Orthorhombic Hf4Co2NiIr from first principles

This crystal was modelled from Hf2CoNi (Amm2; itself a constructed crystal) by making a 2 + 2 superlattice of Ni and Pd (001) planes (on the ordered crystal's own axes), then replacing Pd by Ir.

How was it computed?
VASP relaxed the cell in r2SCAN, with PBE PAW potentials (Co, Ni, Hf_pv, Ir), a 450 eV cutoff, Gaussian smearing of 0.1 eV. A copy was also relaxed with the machine-learned potential PET-OMat-S.

Computing times, on virtual CPUs of a shared Intel Xeon server
Method | k-points | One run
r2SCAN (VASP) | 9×8×2 | not given
r2SCAN (GPAW) | 9×8×2 | 19 min on 8 CPUs
PET-OMat-S | n/a | under 1 s on 1 CPU
One run is the wall time to compute the 16-atom cell from scratch, at fixed geometry with those k-points, plus any analysis of its bands, orbitals and charges, which differs between methods.

The properties listed below are for a state with no moment on Co or Ni. The density of states is a broadened average over interpolated bands, and can be 20% or more from the value at the Fermi level itself.

What does the calculation predict?
Formation energy (eV/atom): r2SCAN gives −0.532, PET-OMat-S gives −0.562
Volume per atom (Å³): r2SCAN gives 16.21, PET-OMat-S gives 16.57
Bulk modulus (GPa): PET-OMat-S gives 161
Density of states within 0.4 eV of E_F (states/eV per atom): r2SCAN gives 0.70

It has no band gap in r2SCAN.

What is known of its stability?
At 0 K, PET-OMat-S finds no imaginary vibration in a supercell of 64 atoms.

Where are the atoms?
The crystal is orthorhombic (Pmm2). Its primitive cell in extended XYZ format, in Å:
16
Lattice="0 -3.1545 0 -4.2206 0 0 0 0 -19.4749" pbc="T T T"
Co 0 -1.577 -17.219
Co 0 -1.577 -7.515
Co 0 0 -2.795
Co 0 0 -12.204
Ir -2.11 -1.577 -19.025
Ir -2.11 0 -14
Ni -2.11 -1.577 -9.1
Ni -2.11 0 -4.384
Hf 0 -1.577 -14.626
Hf 0 -1.577 -4.912
Hf 0 0 -0.11
Hf 0 0 -9.674
Hf -2.11 0 -16.735
Hf -2.11 0 -7.002
Hf -2.11 -1.577 -2.251
Hf -2.11 -1.577 -11.743